Relaxed surfaces of UNiAs2 (P4/nmm)

Miller indices refer to the conventional cell with roughly a = 4.0 Å, c = 9.1 Å. A slab's termination, or an adsorbate's site, needn't be the most stable one. Unless it was free, the lattice is the bulk crystal's, which may come from another functional.

A (101) slab (24 As, 12 Ni and 12 U atoms), relaxed in r2SCAN:
48
Lattice="7.9269 0 0 -3.9218 10.1166 0 0 0 25.5975" pbc="T T F"
As 0.924 5.751 7.754
As 4.887 5.751 7.754
As 0.905 1.473 8.18
As 4.868 1.473 8.18
Ni -1.056 6.539 8.577
Ni 2.907 6.539 8.577
U -1.073 3.712 9.036
U 2.891 3.712 9.036
U -3.045 8.73 9.17
U 0.919 8.73 9.17
As 2.858 0.825 9.836
As 6.822 0.825 9.836
Ni 0.913 5.891 10.155
Ni 4.877 5.891 10.155
As -1.072 7.179 10.779
As 2.892 7.179 10.779
As 0.9 3.795 11.304
As 4.864 3.795 11.304
As -3.046 10.103 11.83
As 0.918 10.103 11.83
Ni -1.081 5.063 11.905
Ni 2.882 5.063 11.905
U 2.855 2.062 12.665
U 6.818 2.062 12.665
U 0.9 7.302 12.932
U 4.864 7.302 12.932
Ni 0.873 4.301 13.691
Ni 4.837 4.301 13.691
As -1.083 9.377 13.767
As 2.881 9.377 13.767
As -1.108 5.569 14.292
As 2.855 5.569 14.292
As 0.863 2.185 14.818
As 4.826 2.185 14.818
Ni -1.122 3.474 15.442
Ni 2.842 3.474 15.442
As -3.074 8.539 15.761
As 0.89 8.539 15.761
U 2.834 0.634 16.427
U 6.797 0.634 16.427
U 0.865 5.652 16.56
U 4.828 5.652 16.56
Ni 0.849 2.826 17.02
Ni 4.812 2.826 17.02
As -1.107 7.891 17.416
As 2.856 7.891 17.416
As -1.132 3.614 17.843
As 2.832 3.614 17.843

A (102) slab (32 As, 16 Ni and 16 U atoms), relaxed in r2SCAN:
64
Lattice="7.9269 0 0 0.0834 12.2257 0 0 0 25.9809" pbc="T T F"
As 1.063 4.084 7.697
As 5.027 4.084 7.697
U 0.863 1.184 7.869
U 4.826 1.184 7.869
Ni 0.943 10.22 8.212
Ni 4.906 10.22 8.212
As 0.97 7.916 8.268
As 4.934 7.916 8.268
As 2.926 11.362 8.311
As 6.889 11.362 8.311
U 2.963 5.919 9.148
U 6.926 5.919 9.148
As 2.853 2.984 9.19
As 6.817 2.984 9.19
Ni 2.946 8.942 9.173
Ni 6.909 8.942 9.173
Ni 0.998 7.803 10.639
Ni 4.962 7.803 10.639
U 1.014 10.832 10.74
U 4.978 10.832 10.74
As 0.933 1.624 10.763
As 4.896 1.624 10.763
As 0.975 5.444 11.316
As 4.938 5.444 11.316
As 2.98 8.739 11.607
As 6.944 8.739 11.607
U 2.933 3.367 12.213
U 6.897 3.367 12.213
As 2.939 0.32 12.278
As 6.903 0.32 12.278
Ni 2.952 6.409 12.266
Ni 6.916 6.409 12.266
Ni 0.974 5.194 13.715
Ni 4.937 5.194 13.715
As 0.981 11.283 13.702
As 4.945 11.283 13.702
U 0.991 8.237 13.768
U 4.954 8.237 13.768
As 0.941 2.865 14.373
As 4.904 2.865 14.373
As 2.95 6.16 14.665
As 6.914 6.16 14.665
U 2.906 0.772 15.238
U 6.869 0.772 15.238
As 2.991 9.98 15.217
As 6.955 9.98 15.217
Ni 2.923 3.801 15.342
Ni 6.886 3.801 15.342
Ni 0.974 2.662 16.807
Ni 4.937 2.662 16.807
U 0.961 5.684 16.832
U 4.925 5.684 16.832
As 1.062 8.618 16.792
As 5.025 8.618 16.792
As 0.991 0.242 17.667
As 4.955 0.242 17.667
As 2.952 3.688 17.713
As 6.915 3.688 17.713
Ni 2.974 1.384 17.769
Ni 6.938 1.384 17.769
U 3.053 10.422 18.111
U 7.016 10.422 18.111
As 2.87 7.523 18.282
As 6.834 7.523 18.282

A (100) slab (24 As, 12 Ni and 12 U atoms), relaxed in r2SCAN:
48
Lattice="7.9269 0 0 0 9.308 0 0 0 25.3281" pbc="T T F"
As 2.904 0.909 7.529
As 6.868 0.909 7.529
As 0.892 4.82 7.614
As 4.856 4.82 7.614
U 2.865 7.028 7.765
U 6.829 7.028 7.765
Ni 0.923 9.216 8.058
Ni 4.887 9.216 8.058
U 0.914 2.365 9.436
U 4.877 2.365 9.436
As 2.891 4.691 9.539
As 6.854 4.691 9.539
Ni 2.895 9.224 9.743
Ni 6.858 9.224 9.743
As 0.905 7.807 9.872
As 4.868 7.807 9.872
As 0.892 4.615 11.461
As 4.855 4.615 11.461
As 2.895 1.407 11.59
As 6.858 1.407 11.59
Ni 0.913 9.303 11.742
Ni 4.877 9.303 11.742
U 2.879 6.827 11.811
U 6.843 6.827 11.811
U 0.919 2.479 13.517
U 4.883 2.479 13.517
Ni 2.883 0.003 13.588
Ni 6.847 0.003 13.588
As 0.902 7.899 13.738
As 4.866 7.899 13.738
As 2.908 4.691 13.868
As 6.871 4.691 13.868
As 2.893 1.501 15.457
As 6.856 1.501 15.457
Ni 0.902 0.084 15.584
Ni 4.865 0.084 15.584
As 0.895 4.617 15.789
As 4.859 4.617 15.789
U 2.878 6.943 15.892
U 6.842 6.943 15.892
Ni 2.873 0.092 17.27
Ni 6.836 0.092 17.27
U 0.933 2.279 17.563
U 4.896 2.279 17.563
As 2.911 4.488 17.712
As 6.874 4.488 17.712
As 0.891 8.399 17.799
As 4.855 8.399 17.799

A (112) slab (24 As, 12 Ni and 12 U atoms, net moment 0.3 μB), relaxed in r2SCAN:
48
Lattice="5.5756 0 0 0 10.8806 0 0 0 28.4775" pbc="T T F"
As 4.182 0.998 7.572
U 1.394 1.867 8.204
As 0.142 4.58 8.22
As 2.646 4.58 8.22
U 1.394 7.305 8.39
Ni 2.895 10.111 8.46
Ni 5.468 10.111 8.46
As 4.182 8.155 8.611
As 1.394 10.522 10.207
As 0.021 3.237 10.543
As 2.767 3.237 10.543
U 4.182 5.888 10.573
Ni 2.834 8.63 10.619
Ni 5.53 8.63 10.619
U 4.182 0.551 10.674
As 1.394 6.776 11.192
As 4.182 9.097 12.564
As 0.013 1.761 13.034
As 2.775 1.761 13.034
U 1.394 4.437 13.001
Ni 0.007 7.217 13.076
Ni 2.781 7.217 13.076
U 1.394 9.944 13.087
As 4.182 5.325 13.511
As 1.394 7.661 14.984
As 2.806 0.351 15.436
As 5.557 0.351 15.436
U 4.182 3.039 15.395
Ni 0 5.759 15.435
Ni 2.788 5.759 15.435
U 4.182 8.553 15.477
As 1.394 3.861 15.908
As 4.182 6.243 17.302
U 1.394 1.567 17.797
Ni 0.056 4.395 17.846
Ni 2.732 4.395 17.846
U 1.394 7.127 17.916
As 2.814 9.766 17.93
As 5.55 9.766 17.93
As 4.182 2.515 18.281
As 1.394 4.879 19.873
Ni 0.116 2.928 20.009
Ni 2.672 2.928 20.009
U 4.182 5.713 20.097
U 4.182 0.276 20.249
As 2.933 8.438 20.267
As 5.431 8.438 20.267
As 1.394 1.129 20.855

A (201) slab (48 As, 24 Ni and 24 U atoms, net moment 0.1 μB), relaxed in r2SCAN:
96
Lattice="7.9269 0 0 -3.9218 19.0331 0 0 0 27.6132" pbc="T T F"
As -0.806 11.917 7.729
As 3.158 11.917 7.729
Ni 1.175 11.014 8.426
Ni 5.138 11.014 8.426
U -0.856 8.812 8.542
U 3.107 8.812 8.542
As 1.13 6.61 8.814
As 5.093 6.61 8.814
As -0.817 15.99 8.936
As 3.147 15.99 8.936
U -2.789 13.672 9.391
U 1.175 13.672 9.391
As 3.091 2.726 9.507
As 7.054 2.726 9.507
Ni -0.822 11.335 10.081
Ni 3.142 11.335 10.081
Ni 1.108 1.817 10.189
Ni 5.071 1.817 10.189
U -0.832 18.611 10.407
U 3.132 18.611 10.407
As 1.149 9.965 10.469
As 5.112 9.965 10.469
As -0.855 6.856 10.733
As 3.109 6.856 10.733
As -2.805 16.343 10.717
As 1.159 16.343 10.717
U 1.123 4.538 11.064
U 5.086 4.538 11.064
As -0.806 13.164 11.608
As 3.158 13.164 11.608
Ni 3.085 2.192 11.855
Ni 7.048 2.192 11.855
Ni 1.179 11.81 11.995
Ni 5.143 11.81 11.995
As 1.104 0.829 12.258
As 5.068 0.829 12.258
As 1.123 7.153 12.621
As 5.087 7.153 12.621
U -0.842 9.399 12.561
U 3.121 9.399 12.561
As -0.824 16.774 12.773
As 3.14 16.774 12.773
U -2.808 14.595 13.26
U 1.155 14.595 13.26
As 3.109 4.031 13.366
As 7.073 4.031 13.366
Ni 1.13 2.686 13.774
Ni 5.093 2.686 13.774
Ni -0.827 12.195 13.84
Ni 3.137 12.195 13.84
As 1.15 10.849 14.247
As 5.114 10.849 14.247
U 3.088 0.286 14.353
U 7.051 0.286 14.353
As -2.815 17.14 14.839
As 1.149 17.14 14.839
As -0.827 7.727 14.993
As 3.137 7.727 14.993
U 1.14 5.481 15.052
U 5.103 5.481 15.052
As -0.832 14.053 15.355
As 3.132 14.053 15.355
Ni 3.104 3.071 15.619
Ni 7.067 3.071 15.619
Ni 1.149 12.689 15.757
Ni 5.113 12.689 15.757
As 1.121 1.717 16.005
As 5.085 1.717 16.005
U -0.841 10.343 16.55
U 3.123 10.343 16.55
As 1.132 8.026 16.88
As 5.096 8.026 16.88
As -0.822 17.572 16.896
As 3.141 17.572 16.896
As -0.852 4.916 17.144
As 3.112 4.916 17.144
U -2.812 15.304 17.205
U 1.151 15.304 17.205
Ni -0.838 13.064 17.423
Ni 3.125 13.064 17.423
Ni 1.118 3.546 17.532
Ni 5.081 3.546 17.532
As 1.143 12.157 18.106
As 5.107 12.157 18.106
U 3.098 1.208 18.222
U 7.061 1.208 18.222
As -2.82 17.925 18.677
As 1.143 17.925 18.677
As -0.827 8.27 18.8
As 3.136 8.27 18.8
U 1.156 6.069 19.071
U 5.119 6.069 19.071
Ni 3.093 3.866 19.186
Ni 7.056 3.866 19.186
As 1.111 2.963 19.885
As 5.075 2.963 19.885

A (103) slab (40 As, 20 Ni and 20 U atoms), relaxed in r2SCAN:
80
Lattice="7.9269 0 0 -3.8384 15.0998 0 0 0 26.4138" pbc="T T F"
As 0.99 7.171 7.696
As 4.954 7.171 7.696
As 2.92 2.153 7.784
As 6.884 2.153 7.784
Ni 0.996 9.451 8.17
Ni 4.959 9.451 8.17
U -0.994 5.131 8.435
U 2.969 5.131 8.435
As -0.976 10.589 8.542
As 2.987 10.589 8.542
As 0.935 0.76 8.587
As 4.899 0.76 8.587
U -2.935 12.735 8.567
U 1.028 12.735 8.567
Ni -0.991 8.029 8.836
Ni 2.973 8.029 8.836
Ni 1.013 6.603 10.036
Ni 4.976 6.603 10.036
As -0.94 14.103 10.214
As 3.024 14.103 10.214
As 0.981 4.131 10.343
As 4.944 4.131 10.343
U 2.934 1.931 10.715
U 6.898 1.931 10.715
U 1.03 9.574 10.773
U 4.993 9.574 10.773
As -0.972 7.361 11.188
As 2.992 7.361 11.188
Ni -1.001 4.962 11.378
Ni 2.962 4.962 11.378
As -2.948 12.507 11.465
As 1.015 12.507 11.465
Ni 0.969 3.394 12.62
Ni 4.933 3.394 12.62
As -0.951 10.975 12.614
As 3.012 10.975 12.614
As 0.929 1.001 12.736
As 4.892 1.001 12.736
U 0.991 6.402 13.188
U 4.954 6.402 13.188
U -0.949 13.932 13.225
U 3.015 13.932 13.225
As -1.012 4.233 13.677
As 2.951 4.233 13.677
Ni 2.911 1.84 13.794
Ni 6.874 1.84 13.794
As 0.993 9.359 13.799
As 4.957 9.359 13.799
As -0.974 7.827 14.948
As 2.99 7.827 14.948
Ni 0.918 0.272 15.036
Ni 4.881 0.272 15.036
As -2.95 12.973 15.224
As 1.013 12.973 15.224
U -0.988 10.76 15.64
U 2.975 10.76 15.64
U 0.946 3.303 15.699
U 4.909 3.303 15.699
As 2.9 1.103 16.071
As 6.863 1.103 16.071
As 0.981 6.231 16.199
As 4.945 6.231 16.199
Ni -0.971 13.732 16.376
Ni 2.992 13.732 16.376
Ni -2.931 12.306 17.576
Ni 1.032 12.306 17.576
As -1.019 4.476 17.826
As 2.945 4.476 17.826
U -0.987 7.6 17.846
U 2.977 7.6 17.846
As 1.018 9.745 17.871
As 4.981 9.745 17.871
U 0.911 0.103 17.979
U 4.874 0.103 17.979
Ni -0.954 10.884 18.243
Ni 3.009 10.884 18.243
As 0.959 3.082 18.629
As 4.923 3.082 18.629
As -0.949 13.163 18.717
As 3.015 13.163 18.717
